Relaxed surfaces of SmNb2N4 (Pnma)

Miller indices refer to the conventional cell with roughly a = 9.7 Å, b = 3.1 Å, c = 11.2 Å. A slab's termination, or an adsorbate's site, needn't be the most stable one. Unless it was free, the lattice is the bulk crystal's, which may come from another functional.

A (001) slab (16 N, 8 Nb and 4 Sm atoms), relaxed in r2SCAN with the first 12 atoms held:
28
Lattice="3.1294 0 0 0 9.6185 0 0 0 25.9877" pbc="T T F"
N 2.347 5.571 11.018
Nb 2.347 0.741 11.363
Nb 0.782 4.09 11.37
N 2.347 2.79 12.043
Sm 0.782 7.255 11.952
N 0.782 0.23 12.649
N 0.782 5.04 13.339
N 2.347 7.599 13.945
Sm 0.782 2.446 14.036
Nb 2.347 5.55 14.625
Nb 0.782 8.899 14.618
N 2.347 0.761 14.969
N 2.347 9.552 7.92
Sm 2.347 2.225 8.59
N 0.782 6.813 8.613
Nb 0.782 8.837 8.898
N 0.782 4.1 9.065
Nb 2.347 5.584 9.09
N 0.782 1.246 9.977
N 2.347 8.529 10.511
N 2.347 3.72 15.476
N 0.782 6.055 16.011
Nb 2.347 0.774 16.897
N 0.782 8.909 16.923
Nb 0.782 4.028 17.09
N 0.782 2.004 17.374
Sm 2.347 7.034 17.398
N 2.347 4.743 18.067

A (100) slab (32 N, 16 Nb and 8 Sm atoms), relaxed in r2SCAN:
56
Lattice="3.1294 0 0 0 11.2175 0 0 0 34.6152" pbc="T T F"
Sm 0.782 3.802 8.015
N 2.347 1.933 8.23
N 2.347 5.463 8.788
Nb 0.782 1.141 9.317
N 0.782 10.389 9.304
Nb 0.782 6.707 9.532
N 2.347 7.992 9.964
N 0.782 3.236 10.293
Nb 2.347 9.978 10.529
N 2.347 0.833 10.828
Nb 2.347 4.394 11.025
N 0.782 5.914 11.274
N 0.782 9.468 12.083
Sm 0.782 1.685 12.499
Sm 2.347 7.454 12.472
N 2.347 3.694 12.886
N 2.347 0.306 13.764
N 0.782 6.419 14.139
Nb 0.782 10.032 14.071
Nb 0.782 4.388 14.232
N 2.347 8.764 14.626
N 0.782 2.461 15.155
Nb 2.347 1.148 15.628
Nb 2.347 6.773 15.628
N 2.347 4.776 15.689
N 0.782 10.959 16.051
N 0.782 7.472 16.875
Sm 2.347 9.458 17.235
Sm 0.782 3.85 17.381
N 2.347 1.863 17.74
N 2.347 5.35 18.565
N 0.782 10.385 18.926
Nb 0.782 1.164 18.987
Nb 0.782 6.757 18.987
N 2.347 8.07 19.46
N 0.782 3.156 19.989
Nb 2.347 9.996 20.383
N 2.347 0.811 20.477
Nb 2.347 4.423 20.544
N 0.782 5.915 20.851
N 0.782 9.302 21.729
Sm 0.782 1.845 22.143
Sm 2.347 7.294 22.116
N 2.347 3.859 22.533
N 2.347 0.305 23.341
Nb 0.782 10.003 23.59
N 0.782 6.442 23.787
Nb 0.782 4.369 24.086
N 2.347 8.845 24.322
N 0.782 2.384 24.651
Nb 2.347 1.098 25.083
N 2.347 4.78 25.311
Nb 2.347 6.749 25.298
N 0.782 11.072 25.828
N 0.782 7.542 26.385
Sm 2.347 9.411 26.6

A (101) slab (32 N, 16 Nb and 8 Sm atoms), relaxed in r2SCAN with the first 27 atoms held:
56
Lattice="3.1294 0 0 0 14.7766 0 0 0 30.9276" pbc="T T F"
N 0.782 7.522 12.039
Sm 2.347 11.847 12.448
N 2.347 4.667 12.83
Nb 2.347 8.753 12.935
N 0.782 13.652 13.118
N 2.347 1.125 13.195
Nb 0.782 6.024 13.379
N 0.782 10.109 13.483
Sm 0.782 2.93 13.866
N 2.347 7.255 14.274
Nb 2.347 14.349 14.472
N 2.347 12.236 15.032
N 0.782 5.148 15.382
Nb 0.782 10.927 15.482
N 2.347 2.599 15.751
N 0.782 14.684 15.896
N 2.347 9.556 16.122
Sm 0.782 7.642 16.161
Nb 2.347 4.503 16.606
Nb 0.782 1.758 17.009
N 0.782 11.482 17.494
Sm 2.347 13.396 17.455
N 2.347 6.354 17.72
N 0.782 3.661 17.864
Nb 2.347 10.11 18.134
N 2.347 1.113 18.234
N 0.782 8.802 18.584
N 2.347 5.964 7.98
N 0.782 13.927 8.208
Nb 0.782 4.85 8.364
N 2.347 11.183 8.532
N 2.347 3.242 8.72
Sm 0.782 1.46 8.986
Nb 2.347 13.154 9.067
Nb 0.782 10.558 9.694
Sm 2.347 7.102 10.199
N 0.782 5.281 10.299
N 2.347 0.111 10.436
N 0.782 12.215 10.577
N 2.347 9.576 10.799
Nb 2.347 3.838 10.856
N 0.782 2.508 11.269
Nb 0.782 0.427 11.852
Nb 0.782 6.578 19.164
N 0.782 13.736 19.304
Sm 2.347 3.374 19.733
Nb 2.347 0.309 20.308
N 2.347 7.481 20.335
N 2.347 10.937 20.341
N 0.782 1.501 20.646
N 0.782 5.076 20.58
Nb 0.782 12.442 20.675
Sm 0.782 9.088 21.021
N 2.347 13.467 21.533
Nb 2.347 6.243 21.846
N 0.782 7.014 22.687

A (111) slab (64 N, 32 Nb and 16 Sm atoms), relaxed in r2SCAN:
112
Lattice="10.1148 0 0 0.9682 11.6056 0 0 0 27.0045" pbc="T T F"
N 3.025 10.001 7.79
N 6.401 6.459 8.088
N 5.737 1.039 8.175
N 1.023 7.546 8.312
N 1.024 1.908 8.351
Nb 1.915 11.507 8.36
Sm 4.61 5.107 8.552
N 7.359 9.809 8.552
N 9.224 5.154 8.71
Sm 5.054 11.041 8.696
N 10.208 11.021 8.806
Nb 8.248 11.598 8.777
Nb 6.407 8.162 8.976
Nb 2.664 8.355 8.982
N 6.613 3.788 9.08
Sm 9.183 2.877 9.379
Nb 7.56 5.495 9.524
Nb 0.874 5.886 9.462
Sm 9.573 8.748 9.504
N 3.736 3.005 9.588
Nb 5.661 2.256 9.738
N 2.879 6.235 9.674
N 4.735 8.767 9.798
N 2.043 0.117 10.029
Nb 1.993 2.186 10.025
N 7.398 1.229 10.32
N 7.545 7.487 10.378
N 1.04 3.966 10.538
N 1.863 9.109 10.524
N 4.729 0.307 10.924
N 5.442 5.689 10.879
N 10.285 6.825 11.008
Nb 0.962 11.168 10.966
N 10.121 1.449 11.27
N 8.218 4.514 11.453
Sm 3.425 4.575 11.513
Nb 7.384 10.985 11.518
Nb 5.521 7.467 11.594
N 9.342 10.05 11.675
Sm 3.998 10.289 11.658
N 5.601 2.991 11.902
Nb 1.84 7.484 12.123
Nb 10.045 4.891 12.173
N 6.451 9.421 12.325
Sm 8.086 2.107 12.407
N 2.68 2.182 12.422
Sm 8.591 7.809 12.523
Nb 4.553 1.54 12.688
N 3.755 7.986 12.656
Nb 6.426 4.743 12.764
N 1.933 10.889 12.848
N 1.813 5.673 13.003
N 6.443 0.391 13.174
N 6.561 6.694 13.266
Nb 1.009 1.224 13.397
N 10.198 3.208 13.455
N 0.885 8.397 13.549
Nb 10.074 10.381 13.608
N 4.522 4.912 13.739
N 4.64 11.215 13.831
N 9.27 5.933 14.001
N 9.15 0.716 14.156
Nb 4.657 6.863 14.241
N 7.328 3.62 14.348
Nb 6.529 10.065 14.317
Sm 2.492 3.796 14.482
N 8.403 9.424 14.583
Sm 2.997 9.499 14.597
N 4.632 2.185 14.679
Nb 1.038 6.715 14.832
Nb 9.243 4.122 14.881
N 5.482 8.614 15.102
Sm 7.085 1.316 15.346
N 1.741 1.556 15.329
Nb 5.562 4.138 15.411
Nb 3.699 0.62 15.487
Sm 7.658 7.031 15.492
N 2.865 7.091 15.552
N 0.962 10.157 15.734
Nb 10.121 0.437 16.039
N 0.798 4.781 15.997
N 5.641 5.917 16.126
N 6.354 11.298 16.081
N 9.22 2.496 16.48
N 10.043 7.64 16.467
N 3.538 4.119 16.627
N 3.684 10.377 16.685
Nb 9.09 9.419 16.979
N 9.04 11.489 16.975
N 6.348 2.839 17.206
N 8.204 5.371 17.33
Nb 5.422 9.35 17.266
N 7.347 8.601 17.416
Sm 1.51 2.858 17.501
Nb 10.209 5.72 17.542
Nb 3.523 6.11 17.481
Sm 1.9 8.728 17.626
N 4.47 7.817 17.924
Nb 8.419 3.251 18.023
Nb 4.676 3.443 18.028
Nb 2.835 0.008 18.227
N 0.875 0.585 18.198
Sm 6.029 0.565 18.308
N 1.859 6.452 18.295
N 3.724 1.797 18.453
Sm 6.473 6.498 18.452
Nb 9.168 0.098 18.645
N 10.06 4.059 18.693
N 10.059 9.697 18.653
N 5.346 10.567 18.829
N 4.682 5.146 18.916
N 8.058 1.605 19.215
